Relaxed point defects in Ga3Te2Se (Cmcm)

Each is one defect in a periodic cell, named by the atoms that it adds and removes. Nearby atoms may have rearranged, and its site needn't be the most stable one. Unless it was free, the lattice is the bulk crystal's, which may come from another functional.

Se in place of one Ga atom (Ga35Se13Te24, charge -5), relaxed in r2SCAN+rVV10:
72
Lattice="5.9531 10.3089 0 5.9531 -10.3089 0 0 0 -16.6532" pbc="T T T"
Te 2.005 -1.236 -15.428
Se 5.745 -7.678 -15.325
Te 9.983 -0.992 -15.012
Se 5.884 -1.123 -14.928
Te 7.736 2.337 -14.934
Se 5.793 5.788 -14.867
Te 7.865 -4.666 -14.849
Te 3.791 -4.543 -14.822
Te 3.717 2.29 -14.817
Ga 9.825 -3.294 -13.858
Ga 3.838 -0.206 -13.87
Ga 4.045 -6.992 -13.829
Ga 5.927 -3.312 -13.809
Ga 7.859 -0.108 -13.843
Ga 7.661 7.059 -13.821
Ga 5.759 3.609 -13.728
Ga 7.302 -7.719 -13.527
Se 0.719 0.295 -12.808
Ga 4.024 -6.964 -11.353
Ga 9.937 -3.348 -11.409
Ga 5.851 -3.2 -11.387
Ga 3.792 -0.103 -11.401
Ga 7.742 -0.017 -11.393
Ga 7.658 7.023 -11.352
Ga 7.584 -6.834 -11.281
Ga 5.807 3.639 -11.337
Ga 6.015 -10.002 -10.61
Te 3.834 -4.521 -10.228
Se 5.838 -1.055 -10.175
Te 3.82 2.314 -10.183
Se 5.826 5.818 -10.172
Te 7.835 -4.455 -10.107
Te 7.794 2.344 -10.119
Te 9.8 -1.065 -9.965
Se 5.789 -7.737 -9.745
Te 2.04 -1.217 -9.65
Te 2.229 1.261 -6.866
Se 6.07 7.811 -6.719
Se 6.061 -5.735 -6.551
Te 4.114 -2.322 -6.605
Te 8.097 -2.285 -6.569
Te 8.127 4.462 -6.591
Te 4.115 4.57 -6.625
Te 10.343 0.998 -6.459
Se 6.227 1.08 -6.495
Ga 4.167 0.107 -5.469
Ga 6.109 -3.567 -5.382
Ga 6.092 3.265 -5.387
Ga 2.02 3.462 -5.437
Ga 4.266 6.921 -5.357
Ga 7.927 6.879 -5.418
Ga 4.265 -6.951 -5.324
Ga 8.172 0.07 -5.267
Ga 0.809 -0.505 -5.167
Ga 7.855 -6.901 -3
Ga 6.069 -3.543 -2.991
Ga 11.442 -0.332 -2.993
Ga 3.936 0.054 -3.043
Ga 6.002 3.271 -2.961
Ga 7.841 6.959 -2.98
Ga 4.147 -6.874 -2.884
Ga 4.179 6.895 -2.911
Ga 7.962 0.106 -2.83
Se 6.048 -5.704 -1.811
Te 4.052 -2.312 -1.799
Te 1.822 1.061 -1.81
Se 5.884 1.088 -1.84
Te 8.026 -2.313 -1.676
Te 3.995 4.495 -1.733
Te 7.982 4.575 -1.748
Se 6.022 7.837 -1.615
Te 9.84 1.274 -1.367

Se in place of one Ga atom (Ga35Se13Te24, charge -2, atomic moments summing to 0.6 μB), loosely relaxed in r2SCAN+rVV10:
72
Lattice="5.9531 10.3089 0 5.9531 -10.3089 0 0 0 -16.6532" pbc="T T T"
Te 2.008 -1.268 -15.404
Se 5.78 -7.61 -15.344
Te 9.993 -1.063 -15.021
Te 7.909 -4.598 -14.934
Te 3.82 -4.549 -14.862
Se 5.93 -1.13 -14.923
Te 7.782 2.313 -14.923
Se 5.847 5.739 -14.87
Te 3.714 2.252 -14.811
Ga 3.87 -0.229 -13.87
Ga 4.063 -6.972 -13.812
Ga 9.905 -3.376 -13.811
Ga 5.945 -3.335 -13.827
Ga 7.861 -0.097 -13.793
Ga 7.702 7 -13.803
Ga 5.766 3.56 -13.721
Ga 7.268 -7.881 -13.515
Se 0.387 0.173 -12.925
Ga 5.866 -3.267 -11.405
Ga 3.871 -0.128 -11.389
Ga 7.78 -0.047 -11.351
Ga 3.998 6.897 -11.368
Ga 4.043 -6.978 -11.339
Ga 7.596 -6.935 -11.289
Ga 5.821 3.587 -11.319
Ga 7.681 6.954 -11.345
Ga 5.93 -10.083 -10.642
Te 3.859 -4.552 -10.202
Se 5.857 -1.107 -10.2
Se 5.843 5.77 -10.159
Te 7.842 -4.552 -10.146
Te 3.83 2.273 -10.143
Te 7.821 2.318 -10.108
Te 9.764 -1.152 -9.907
Se 5.796 -7.816 -9.762
Te 2.015 -1.212 -9.744
Te 4.076 4.578 -6.652
Se 6.057 -5.729 -6.569
Te 4.105 -2.308 -6.62
Te 8.025 -2.304 -6.645
Te 2.065 1.134 -6.597
Se 6.047 1.13 -6.553
Te 10.015 1.14 -6.609
Te 8.024 4.578 -6.63
Se 6.052 8.006 -6.522
Ga 4.178 -6.804 -5.379
Ga 7.937 -6.802 -5.38
Ga 6.079 -3.567 -5.371
Ga 2.005 -3.379 -5.365
Ga 4.171 0.041 -5.366
Ga 7.926 0.041 -5.371
Ga 6.044 3.307 -5.378
Ga 4.153 6.919 -5.373
Ga 0.083 -0.126 -5.346
Ga 6.076 -3.552 -2.966
Ga 4.189 -6.802 -2.943
Ga 7.941 -6.797 -2.943
Ga 2.012 -3.378 -2.93
Ga 0.092 -0.122 -2.921
Ga 4.164 0.04 -2.933
Ga 7.942 0.047 -2.938
Ga 6.049 3.31 -2.949
Ga 4.146 6.915 -2.938
Se 6.065 -5.712 -1.775
Se 6.049 1.136 -1.773
Se 6.046 7.992 -1.787
Te 4.121 -2.315 -1.687
Te 8.033 -2.293 -1.669
Te 2.076 1.154 -1.697
Te 10.021 1.157 -1.689
Te 4.084 4.569 -1.674
Te 8.03 4.569 -1.694
